Relaxed structures: I4/mcm CsN3(100) on Pnma SrTa2O6(101)

2 cells of CsN3(100) on 1 of SrTa2O6(101), with [001] along [010]; the film is strained by −4.5% and −4.9% in the plane and +6.1% along its normal. The learned potential PET-MAD placed the film on the substrate, for up to three pairs of terminations. DFT then relaxed up to 6 Å on each side of the interface, with the rest of the substrate held and the rest of the film rigid, and the same atoms of each slab alone.

The interface (24 Cs, 72 N, 96 O, 16 Sr and 32 Ta atoms), relaxed in r2SCAN+rVV10:
240
Lattice="7.6219 0 0 0 12.3511 0 0 0 53.76" pbc="T T F"
Sr 1.905 2.705 6.747
O 7.266 5.927 6.848
O 4.163 5.93 6.851
Sr 5.716 7.763 6.996
O 5.715 10.528 7.368
O 4.02 3.101 7.726
O 7.411 3.101 7.724
O 1.906 10.972 7.813
O 0.148 8.823 7.995
O 3.662 8.82 7.995
O 1.904 4.75 8.103
Ta 3.874 10.859 8.113
Ta 7.56 10.859 8.113
O 4.074 0.354 8.157
O 7.359 0.354 8.156
Ta 3.875 4.948 8.321
Ta 7.556 4.947 8.319
O 1.905 1.737 8.909
O 5.716 5.062 9.033
Ta 0.003 1.956 9.445
Ta 3.812 1.956 9.447
O 5.716 8.165 9.592
O 0.393 6.432 9.71
O 3.416 6.431 9.713
O 5.717 1.972 9.82
Ta 0.062 8.245 9.841
Ta 3.755 8.244 9.841
O 4.047 10.534 9.912
O 7.387 10.535 9.912
O 0.234 3.675 10.21
O 3.576 3.675 10.213
O 1.906 8.806 10.228
O 0.368 0.952 11.075
O 3.442 0.952 11.075
Sr 1.906 11.264 11.113
Sr 5.716 4.187 11.42
Sr 1.905 5.093 11.395
O 4.156 8.481 11.795
O 7.277 8.48 11.794
Sr 5.716 10.596 11.852
O 5.716 0.724 12.572
O 4.075 5.665 12.713
O 7.357 5.665 12.713
Ta 3.841 1.11 13.023
Ta 7.592 1.11 13.023
O 1.905 7.342 13.028
O 0.264 11.368 12.954
O 3.547 11.368 12.954
O 4.194 2.981 13.185
O 7.239 2.981 13.185
O 1.905 1.332 13.353
Ta 3.841 7.478 13.402
Ta 7.592 7.478 13.402
O 1.905 4.353 13.87
O 5.716 7.616 13.979
Ta 0.03 4.491 14.447
Ta 3.781 4.491 14.447
O 5.716 10.637 14.496
O 0.383 8.989 14.664
O 3.428 8.989 14.664
O 5.716 4.628 14.821
Ta 0.03 10.86 14.825
Ta 3.781 10.86 14.825
O 4.075 0.602 14.895
O 7.357 0.602 14.895
O 0.264 6.304 15.136
O 3.547 6.304 15.136
O 1.905 11.245 15.277
Sr 1.905 1.373 16.034
O 0.383 3.523 16.056
O 3.428 3.523 16.056
Sr 5.716 6.773 16.43
Sr 1.905 7.743 16.416
Sr 5.716 0.792 16.811
O 4.194 10.993 16.79
O 7.239 10.993 16.79
O 5.716 3.271 17.569
O 4.075 8.212 17.71
O 7.357 8.212 17.71
O 0.264 1.563 17.951
O 3.547 1.563 17.951
Ta 3.841 3.656 18.02
Ta 7.592 3.656 18.02
O 1.905 9.889 18.024
O 4.194 5.527 18.182
O 7.239 5.527 18.182
O 1.905 3.879 18.35
Ta 3.841 10.025 18.398
Ta 7.592 10.025 18.398
O 1.905 6.899 18.867
O 5.716 10.163 18.976
Ta 0.03 7.038 19.444
Ta 3.781 7.038 19.444
O 5.716 0.832 19.492
O 0.383 11.535 19.66
O 3.428 11.535 19.66
Ta 0.03 1.055 19.822
Ta 3.781 1.055 19.822
O 5.716 7.174 19.818
O 4.075 3.148 19.891
O 7.357 3.148 19.891
O 0.264 8.851 20.132
O 3.547 8.851 20.132
O 1.905 1.441 20.273
Sr 1.93 3.92 20.995
O 0.367 6.048 21.051
O 3.458 6.051 21.06
Sr 5.713 9.378 21.434
Sr 1.905 10.304 21.416
Sr 5.693 3.286 21.746
O 4.188 1.205 21.773
O 7.247 1.205 21.778
O 5.72 5.747 22.597
O 4.077 10.795 22.654
O 7.364 10.805 22.675
O 0.264 3.995 22.87
O 1.913 0.138 23.012
O 3.579 4.045 23.007
Ta 3.854 6.216 23.04
Ta 7.565 6.272 22.989
O 4.211 8.052 23.179
O 7.226 8.084 23.155
O 1.9 6.374 23.29
Ta 3.836 0.189 23.381
Ta 7.615 0.208 23.387
O 1.907 9.461 23.799
O 5.722 0.392 23.935
Ta 3.743 9.544 24.514
Ta 0.079 9.578 24.52
O 0.311 1.768 24.676
O 3.535 1.787 24.66
Ta 0.09 3.641 24.658
Ta 3.801 3.629 24.849
O 7.42 5.663 24.833
O 5.766 3.477 24.867
O 3.996 5.694 24.916
O 5.721 9.682 24.864
O 0.245 11.407 25.134
O 3.586 11.397 25.107
O 1.857 3.957 25.426
Sr 1.861 6.572 25.907
O 0.437 8.606 26.012
O 3.363 8.554 25.983
Sr 5.733 11.829 26.208
Cs 2.07 0.715 26.979
N 4.019 3.582 27.091
Cs 5.717 7.477 27.171
N 3.842 4.504 27.824
N 0.67 5.962 28.114
N 4.4 10.792 28.232
N 7.089 12.341 28.356
N 3.701 5.385 28.564
Cs 2.025 8.81 28.88
N 0.466 5.315 29.077
N 4.224 11.515 29.151
N 7.302 11.549 29.21
Cs 5.824 2.504 29.497
N 0.248 4.673 30.031
N 7.519 10.765 30.046
N 4.026 12.245 30.048
N 0.619 7.71 31.513
N 3.829 8.949 31.462
N 7.427 1.309 31.8
N 4.546 3.22 32.036
Cs 2.191 5.159 32.393
Cs 2.02 11.542 32.405
N 0.548 8.344 32.501
N 3.744 8.373 32.484
N 0.133 2.058 32.647
Cs 6.055 5.742 32.648
Cs 5.8 11.193 32.667
N 4.11 2.41 32.77
N 3.664 1.616 33.509
N 0.472 2.797 33.497
N 3.664 7.791 33.509
N 0.472 8.973 33.497
N 3.658 4.697 35.001
N 0.451 5.883 34.998
N 3.658 10.873 35.001
N 0.451 12.059 34.998
Cs 5.877 2.205 35.881
Cs 5.877 8.381 35.881
N 0.151 5.296 35.978
N 3.97 5.294 35.971
N 0.151 11.471 35.978
N 3.97 11.469 35.971
Cs 2.063 2.204 36.069
Cs 2.063 8.38 36.069
N 4.283 5.885 36.944
N 4.283 12.061 36.944
N 7.475 4.704 36.955
N 7.475 10.879 36.955
N 7.469 1.609 38.447
N 4.262 2.795 38.444
N 7.469 7.785 38.447
N 4.262 8.971 38.444
Cs 2.066 5.293 39.327
Cs 2.066 11.469 39.327
N 0.159 2.206 39.417
N 3.962 2.208 39.424
N 0.159 8.381 39.417
N 3.962 8.383 39.424
Cs 5.874 5.292 39.515
Cs 5.874 11.467 39.515
N 3.664 1.616 40.401
N 0.472 2.797 40.39
N 3.664 7.791 40.401
N 0.472 8.973 40.39
N 3.658 4.697 41.893
N 0.451 5.883 41.89
N 3.658 10.873 41.893
N 0.451 12.059 41.89
Cs 5.901 2.249 42.763
N 3.906 5.346 42.84
Cs 5.901 8.425 42.763
N 3.906 11.522 42.84
Cs 2.094 2.164 42.943
N 0.369 5.229 42.861
Cs 2.094 8.34 42.943
N 0.369 11.405 42.861
N 0.29 4.567 43.831
N 4.153 6 43.787
N 0.29 10.742 43.831
N 4.153 12.176 43.787
N 0.002 1.403 45.271
N 3.977 3.01 45.313
N 0.002 7.578 45.271
N 3.977 9.186 45.313
N 0.341 2.179 46.095
N 0.341 8.355 46.095
N 4.213 2.221 46.161
N 4.213 8.397 46.161
Cs 6.05 5.088 46.276
Cs 2.228 5.513 46.261
Cs 6.05 11.263 46.276
Cs 2.228 11.689 46.261
N 0.688 2.936 46.918
N 0.688 9.111 46.918
N 4.449 1.448 47.006
N 4.449 7.623 47.006

The strained slab of I4/mcm CsN3(100) alone (24 Cs and 72 N atoms), relaxed in r2SCAN+rVV10:
96
Lattice="7.6219 0 0 0 12.3511 0 0 0 32" pbc="T T F"
N 7.352 6.027 6.688
N 7.306 12.206 6.682
N 3.436 4.502 6.766
N 3.484 10.685 6.757
Cs 5.703 2.384 7.416
Cs 5.724 8.544 7.417
Cs 1.905 1.925 7.473
N 7.561 5.243 7.533
Cs 1.925 8.123 7.466
N 7.542 11.427 7.523
N 3.795 5.263 7.581
N 3.819 11.446 7.583
N 0.147 4.442 8.381
N 4.148 6.041 8.403
N 0.155 10.63 8.368
N 4.147 12.223 8.414
N 7.582 1.44 9.897
N 3.86 2.889 9.873
N 7.596 7.619 9.891
N 3.87 9.062 9.872
Cs 2.05 5.285 10.73
Cs 2.05 11.459 10.731
N 0.226 2.091 10.845
N 3.78 2.217 10.839
N 0.233 8.268 10.842
N 3.785 8.392 10.838
Cs 5.868 5.185 10.93
Cs 5.868 11.359 10.932
N 3.689 1.552 11.803
N 0.497 2.734 11.792
N 3.689 7.728 11.803
N 0.497 8.909 11.792
N 3.683 4.634 13.295
N 0.476 5.819 13.292
N 3.683 10.809 13.295
N 0.476 11.995 13.292
Cs 5.902 2.142 14.175
Cs 5.902 8.317 14.175
N 0.176 5.232 14.272
N 3.994 5.23 14.266
N 0.176 11.408 14.272
N 3.994 11.405 14.266
Cs 2.088 2.141 14.363
Cs 2.088 8.316 14.363
N 7.5 4.64 15.25
N 4.308 5.821 15.238
N 7.5 10.816 15.25
N 4.308 11.997 15.238
N 7.494 1.546 16.741
N 4.287 2.732 16.739
N 7.494 7.721 16.741
N 4.287 8.907 16.739
Cs 2.091 5.23 17.622
Cs 2.091 11.405 17.622
N 0.183 2.142 17.712
N 3.987 2.144 17.719
N 0.183 8.318 17.712
N 3.987 8.32 17.719
Cs 5.899 5.228 17.81
Cs 5.899 11.404 17.81
N 3.689 1.552 18.696
N 0.497 2.734 18.684
N 3.689 7.728 18.696
N 0.497 8.909 18.684
N 3.683 4.634 20.188
N 0.476 5.819 20.185
N 3.683 10.809 20.188
N 0.476 11.995 20.185
Cs 5.926 2.186 21.057
N 3.931 5.282 21.134
Cs 5.926 8.361 21.057
N 3.931 11.458 21.134
Cs 2.119 2.101 21.237
N 0.393 5.166 21.156
Cs 2.119 8.276 21.237
N 0.393 11.341 21.156
N 0.315 4.503 22.125
N 4.178 5.937 22.082
N 0.315 10.679 22.125
N 4.178 12.112 22.082
N 0.027 1.339 23.566
N 4.002 2.947 23.608
N 0.027 7.515 23.566
N 4.002 9.122 23.608
N 0.366 2.116 24.39
N 0.366 8.291 24.39
N 4.238 2.158 24.455
N 4.238 8.333 24.455
Cs 6.075 5.024 24.57
Cs 2.253 5.45 24.555
Cs 6.075 11.2 24.57
Cs 2.253 11.625 24.555
N 0.713 2.872 25.213
N 0.713 9.048 25.213
N 4.474 1.384 25.3
N 4.474 7.56 25.3

The interface (24 Cs, 72 N, 96 O, 16 Sr and 32 Ta atoms), relaxed in r2SCAN+rVV10:
240
Lattice="7.6219 0 0 0 12.3511 0 0 0 53.76" pbc="T T F"
Sr 5.713 1.716 6.955
O 4.14 5.911 6.993
O 7.293 5.909 6.994
Sr 5.718 7.699 7.174
O 5.716 10.53 7.47
O 4.033 3.078 7.879
O 7.395 3.078 7.878
O 1.907 10.95 8.016
O 4.112 0.342 8.148
O 7.321 0.343 8.144
O 0.136 8.821 8.151
O 3.675 8.819 8.151
Ta 3.864 10.825 8.257
Ta 7.573 10.826 8.258
Ta 3.838 4.918 8.449
O 1.905 4.871 8.527
Ta 7.596 4.917 8.451
O 1.905 1.583 9.145
O 5.716 5.03 9.151
Ta 0.076 1.937 9.596
Ta 3.734 1.939 9.598
O 5.716 1.862 9.75
O 5.717 8.236 9.768
O 0.298 6.436 9.918
O 3.511 6.436 9.918
Ta 0.053 8.245 10.024
Ta 3.765 8.244 10.023
O 4.051 10.579 10.056
O 7.384 10.579 10.057
O 0.233 3.619 10.391
O 3.578 3.62 10.394
O 1.907 8.807 10.377
O 0.325 0.925 11.239
O 3.484 0.925 11.24
Sr 1.906 11.273 11.27
Sr 1.905 5.109 11.513
Sr 5.716 4.202 11.556
O 4.152 8.502 11.966
O 7.282 8.502 11.965
Sr 5.716 10.615 12.012
O 5.716 0.724 12.735
O 4.075 5.665 12.876
O 7.357 5.665 12.876
O 0.264 11.368 13.117
O 3.547 11.368 13.117
Ta 3.841 1.11 13.186
Ta 7.592 1.11 13.186
O 1.905 7.342 13.19
O 4.194 2.981 13.348
O 7.239 2.981 13.348
O 1.905 1.332 13.515
Ta 3.841 7.478 13.564
Ta 7.592 7.478 13.564
O 1.905 4.353 14.032
O 5.716 7.616 14.141
Ta 0.03 4.491 14.61
Ta 3.781 4.491 14.61
O 5.716 10.637 14.658
O 0.383 8.989 14.826
O 3.428 8.989 14.826
O 5.716 4.628 14.984
Ta 0.03 10.86 14.988
Ta 3.781 10.86 14.988
O 4.075 0.602 15.057
O 7.357 0.602 15.057
O 0.264 6.304 15.298
O 3.547 6.304 15.298
O 1.905 11.245 15.439
Sr 1.905 1.373 16.197
O 0.383 3.523 16.218
O 3.428 3.523 16.218
Sr 5.716 6.773 16.592
Sr 1.905 7.743 16.578
Sr 5.716 0.792 16.974
O 4.194 10.993 16.952
O 7.239 10.993 16.952
O 5.716 3.271 17.731
O 4.075 8.212 17.872
O 7.357 8.212 17.872
O 0.264 1.563 18.113
O 3.547 1.563 18.113
Ta 3.841 3.656 18.183
Ta 7.592 3.656 18.183
O 1.905 9.889 18.187
O 4.194 5.527 18.344
O 7.239 5.527 18.344
O 1.905 3.879 18.512
Ta 3.841 10.025 18.561
Ta 7.592 10.025 18.561
O 1.905 6.899 19.029
O 5.716 10.163 19.138
Ta 0.03 7.038 19.606
Ta 3.781 7.038 19.606
O 5.716 0.832 19.655
O 0.383 11.535 19.823
O 3.428 11.535 19.823
Ta 0.03 1.055 19.985
Ta 3.781 1.055 19.985
O 5.716 7.174 19.98
O 4.075 3.148 20.054
O 7.357 3.148 20.054
O 0.264 8.851 20.295
O 3.547 8.851 20.295
O 1.905 1.441 20.436
Sr 1.904 3.896 21.176
O 0.342 6.034 21.218
O 3.466 6.021 21.21
Sr 5.718 9.406 21.62
Sr 1.907 10.311 21.614
O 4.16 1.235 21.928
O 7.273 1.236 21.93
Sr 5.713 3.278 21.87
O 5.718 5.746 22.802
O 4.068 10.859 22.81
O 7.371 10.859 22.819
O 0.208 3.984 23.126
O 3.596 3.969 23.136
Ta 3.857 6.289 23.157
Ta 7.579 6.287 23.17
O 1.908 0.252 23.323
O 4.143 8.098 23.283
O 7.285 8.095 23.291
O 1.905 6.325 23.408
Ta 3.883 0.229 23.571
Ta 7.555 0.235 23.57
O 5.718 0.536 24.048
O 1.905 9.46 24.002
Ta 0.041 9.625 24.708
Ta 3.763 9.617 24.713
O 5.712 9.641 24.84
O 0.31 1.838 24.893
O 3.516 1.842 24.931
Ta 0.047 3.702 24.927
Ta 3.762 3.716 24.94
O 3.943 5.709 25.014
O 7.499 5.703 25.042
O 5.719 3.571 25.292
O 0.261 11.447 25.29
O 3.547 11.438 25.262
O 1.898 3.941 25.733
Sr 1.924 6.72 26.157
O 0.383 8.705 26.23
O 3.422 8.694 26.246
Sr 1.915 0.537 26.284
N 3.683 5.592 28.067
Cs 5.678 9.202 28.064
N 3.521 12.211 28.294
N 0.42 1.073 28.37
N 0.653 6.624 28.477
Cs 5.522 3.083 28.763
Cs 1.792 9.61 28.785
N 3.7 6.397 28.931
N 7.474 0.286 29.05
N 7.513 6.137 29.229
N 3.529 0.532 29.258
Cs 1.704 3.639 29.382
N 6.917 11.868 29.73
N 3.699 7.208 29.779
N 6.797 5.608 29.996
N 3.549 1.232 30.204
N 7.465 8.862 31.24
N 7.141 2.532 31.378
N 3.474 10.257 31.38
N 3.787 4.176 31.555
Cs 1.446 0.193 32.214
Cs 1.527 6.418 32.199
N 7.471 9.476 32.245
N 7.304 3.227 32.318
N 3.265 9.582 32.32
N 3.428 3.451 32.413
Cs 5.321 6.721 32.446
Cs 5.307 0.169 32.499
N 3.056 2.731 33.266
N 7.486 3.913 33.254
N 3.056 8.907 33.266
N 7.486 10.088 33.254
N 7.465 0.823 34.755
N 3.05 5.813 34.757
N 7.465 6.998 34.755
N 3.05 11.988 34.757
Cs 5.269 3.321 35.638
Cs 5.269 9.496 35.638
N 3.361 0.234 35.728
N 7.164 0.236 35.734
N 3.361 6.409 35.728
N 7.164 6.411 35.734
Cs 1.455 3.32 35.825
Cs 1.455 9.495 35.825
N 3.675 0.825 36.7
N 6.867 5.819 36.712
N 3.675 7.001 36.7
N 6.867 11.995 36.712
N 6.861 2.725 38.203
N 3.654 3.911 38.201
N 6.861 8.9 38.203
N 3.654 10.086 38.201
Cs 1.458 0.233 39.084
Cs 1.458 6.409 39.084
N 3.353 3.323 39.181
N 7.172 3.321 39.174
N 3.353 9.499 39.181
N 7.172 9.497 39.174
Cs 5.266 0.232 39.272
Cs 5.266 6.408 39.272
N 7.486 3.913 40.147
N 7.486 10.088 40.147
N 3.056 2.731 40.158
N 3.056 8.907 40.158
N 7.465 0.823 41.647
N 3.05 5.813 41.65
N 7.465 6.998 41.647
N 3.05 11.988 41.65
Cs 5.293 3.365 42.519
Cs 5.293 9.54 42.519
N 7.382 0.169 42.618
N 3.298 0.286 42.596
N 7.382 6.345 42.618
N 3.298 6.462 42.596
Cs 1.486 3.28 42.699
Cs 1.486 9.456 42.699
N 3.545 0.94 43.544
N 3.545 7.116 43.544
N 7.303 5.682 43.588
N 7.303 11.858 43.588
N 7.016 2.518 45.028
N 7.016 8.694 45.028
N 3.368 4.126 45.07
N 3.368 10.302 45.07
N 3.605 3.337 45.917
N 7.354 3.295 45.852
N 3.605 9.512 45.917
N 7.354 9.47 45.852
Cs 5.442 0.027 46.032
Cs 1.62 0.453 46.017
Cs 5.442 6.203 46.032
Cs 1.62 6.629 46.017
N 0.079 4.051 46.675
N 0.079 10.227 46.675
N 3.841 2.563 46.762
N 3.841 8.739 46.762

The interface (24 Cs, 72 N, 96 O, 16 Sr and 32 Ta atoms), relaxed in r2SCAN+rVV10:
240
Lattice="7.6219 0 0 0 12.3511 0 0 0 53.76" pbc="T T F"
O 3.958 11.691 6.598
O 4.057 5.96 7.059
Sr 5.389 1.343 7.207
Sr 5.615 7.776 7.618
O 5.86 10.458 7.897
O 7.255 2.986 8.235
O 4.077 3.144 8.219
Ta 3.781 10.985 8.243
O 1.757 5.002 8.339
O 3.663 8.952 8.377
O 1.814 11.041 8.421
O 0.194 8.727 8.535
Ta 3.726 5.06 8.561
O 7.184 0.312 8.726
Ta 7.554 10.707 8.699
O 5.944 5.404 8.771
O 4.149 0.391 9.004
Ta 0.026 4.657 9.028
O 1.831 1.864 9.541
Ta 7.537 1.767 9.93
O 3.565 6.536 9.88
Ta 3.667 2.081 9.986
O 5.743 8.152 10.1
O 0.368 6.346 10.292
Ta 3.768 8.47 10.287
O 5.7 2.142 10.373
Ta 0.041 8.161 10.417
O 4.042 10.415 10.405
O 7.412 10.443 10.508
O 3.586 3.893 10.629
O 0.199 3.746 10.676
O 1.895 8.697 10.774
O 0.332 0.922 11.591
O 3.408 1.093 11.646
Sr 1.985 11.253 11.564
Sr 1.971 5.232 11.939
Sr 5.677 4.177 12.017
O 4.154 8.407 12.31
O 7.252 8.446 12.335
Sr 5.687 10.579 12.348
O 5.716 0.724 13.111
O 4.075 5.665 13.252
O 7.357 5.665 13.252
O 0.264 11.368 13.494
O 3.547 11.368 13.494
Ta 3.841 1.11 13.563
Ta 7.592 1.11 13.563
O 1.905 7.342 13.567
O 4.194 2.981 13.725
O 7.239 2.981 13.725
O 1.905 1.332 13.892
Ta 3.841 7.478 13.941
Ta 7.592 7.478 13.941
O 1.905 4.353 14.409
O 5.716 7.616 14.518
Ta 0.03 4.491 14.986
Ta 3.781 4.491 14.986
O 5.716 10.637 15.035
O 0.383 8.989 15.203
O 3.428 8.989 15.203
O 4.075 0.602 15.434
O 7.357 0.602 15.434
O 5.716 4.628 15.361
Ta 0.03 10.86 15.365
Ta 3.781 10.86 15.365
O 0.264 6.304 15.675
O 3.547 6.304 15.675
O 1.905 11.245 15.816
Sr 1.905 1.373 16.573
O 0.383 3.523 16.595
O 3.428 3.523 16.595
Sr 5.716 6.773 16.969
Sr 1.905 7.743 16.955
O 4.194 10.993 17.329
O 7.239 10.993 17.329
Sr 5.716 0.792 17.351
O 5.716 3.271 18.108
O 4.075 8.212 18.249
O 7.357 8.212 18.249
O 0.264 1.563 18.49
O 3.547 1.563 18.49
Ta 3.841 3.656 18.559
Ta 7.592 3.656 18.559
O 1.905 9.889 18.564
O 4.194 5.527 18.721
O 7.239 5.527 18.721
O 1.905 3.879 18.889
Ta 3.841 10.025 18.938
Ta 7.592 10.025 18.938
O 1.905 6.899 19.406
O 5.716 10.163 19.515
O 5.716 0.832 20.032
Ta 0.03 7.038 19.983
Ta 3.781 7.038 19.983
O 0.383 11.535 20.2
O 3.428 11.535 20.2
Ta 0.03 1.055 20.361
Ta 3.781 1.055 20.361
O 4.075 3.148 20.43
O 7.357 3.148 20.43
O 5.716 7.174 20.357
O 0.264 8.851 20.672
O 3.547 8.851 20.672
O 1.905 1.441 20.813
Sr 1.876 3.926 21.576
O 0.348 6.11 21.615
O 3.433 6.077 21.594
Sr 1.866 10.309 21.918
Sr 5.783 9.299 21.967
O 7.223 1.1 22.288
O 4.16 1.242 22.325
Sr 5.788 3.304 22.333
O 5.706 5.841 23.154
O 4.029 10.768 23.237
O 7.396 10.647 23.307
O 3.585 4.093 23.418
O 1.896 0.04 23.538
O 0.235 4.116 23.531
Ta 3.842 6.345 23.522
Ta 7.588 6.072 23.642
O 4.183 8.171 23.645
O 1.921 6.413 23.838
Ta 7.513 0.125 23.947
Ta 3.762 0.39 23.981
O 7.339 8.001 24.027
O 5.66 0.331 24.388
Ta 3.842 9.839 24.862
O 0.342 1.798 24.969
O 3.379 1.866 25.119
O 2.074 9.175 25.066
Ta 3.732 3.805 25.228
Ta 7.58 9.507 25.307
O 3.99 5.77 25.39
O 5.615 3.495 25.52
O 7.46 5.58 25.545
O 5.585 9.574 25.584
Ta 7.594 3.57 25.677
O 0.269 11.401 25.691
O 3.468 11.508 25.678
O 2.05 4.021 26.084
Sr 1.799 6.762 26.446
Sr 1.681 0.817 26.762
O 0.235 8.732 26.911
O 0.032 2.989 27.389
N 3.65 7.569 28.227
N 3.616 1.502 28.467
Cs 5.675 10.183 28.651
N 0.62 6.294 28.775
N 0.489 0.149 28.957
Cs 5.586 4.083 29.085
N 3.65 6.937 29.226
N 3.694 0.714 29.344
Cs 1.747 9.77 29.376
N 7.591 6.996 29.46
N 7.521 0.871 29.68
Cs 1.746 3.683 29.661
N 3.64 6.301 30.21
N 6.961 7.7 30.156
N 3.762 12.271 30.205
N 6.962 1.59 30.412
N 3.655 9.287 31.747
N 7.44 10.717 31.671
N 7.247 4.649 31.775
N 3.883 3.052 31.865
Cs 1.631 0.775 32.571
Cs 1.579 6.958 32.568
N 7.509 10.064 32.649
N 7.41 3.94 32.703
N 3.409 9.944 32.693
N 3.526 3.739 32.754
Cs 5.387 6.942 32.8
Cs 5.411 0.54 32.861
N 7.589 3.24 33.63
N 3.159 4.422 33.641
N 7.589 9.416 33.63
N 3.159 10.597 33.641
N 7.568 0.154 35.13
N 3.153 1.34 35.133
N 7.568 6.33 35.13
N 3.153 7.516 35.133
Cs 5.372 3.832 36.013
Cs 5.372 10.008 36.013
N 3.464 0.744 36.103
N 7.267 0.742 36.11
N 3.464 6.919 36.103
N 7.267 6.917 36.11
Cs 1.558 3.833 36.201
Cs 1.558 10.009 36.201
N 3.778 0.152 37.076
N 6.97 1.334 37.087
N 3.778 6.328 37.076
N 6.97 7.509 37.087
N 3.757 3.242 38.576
N 6.964 4.428 38.579
N 3.757 9.418 38.576
N 6.964 10.604 38.579
Cs 1.561 0.744 39.459
N 7.275 3.832 39.55
Cs 1.561 6.92 39.459
N 7.275 10.007 39.55
Cs 5.369 0.745 39.647
N 3.456 3.829 39.556
Cs 5.369 6.921 39.647
N 3.456 10.005 39.556
N 7.589 3.24 40.522
N 3.159 4.422 40.534
N 7.589 9.416 40.522
N 3.159 10.597 40.534
N 7.568 0.154 42.023
N 3.153 1.34 42.025
N 7.568 6.33 42.023
N 3.153 7.516 42.025
Cs 5.396 3.788 42.895
Cs 5.396 9.964 42.895
N 3.401 0.691 42.972
N 7.485 0.808 42.994
N 3.401 6.867 42.972
N 7.485 6.983 42.994
Cs 1.589 3.873 43.075
Cs 1.589 10.049 43.075
N 3.648 0.037 43.92
N 3.648 6.213 43.92
N 7.407 1.471 43.963
N 7.407 7.646 43.963
N 3.471 3.027 45.446
N 7.119 4.635 45.404
N 3.471 9.203 45.446
N 7.119 10.81 45.404
N 7.458 3.858 46.228
N 7.458 10.034 46.228
N 3.708 3.816 46.293
N 3.708 9.992 46.293
Cs 1.723 0.524 46.393
Cs 5.545 0.95 46.408
Cs 1.723 6.7 46.393
Cs 5.545 7.125 46.408
N 0.182 3.102 47.05
N 3.944 4.59 47.138
N 0.182 9.277 47.05
N 3.944 10.765 47.138
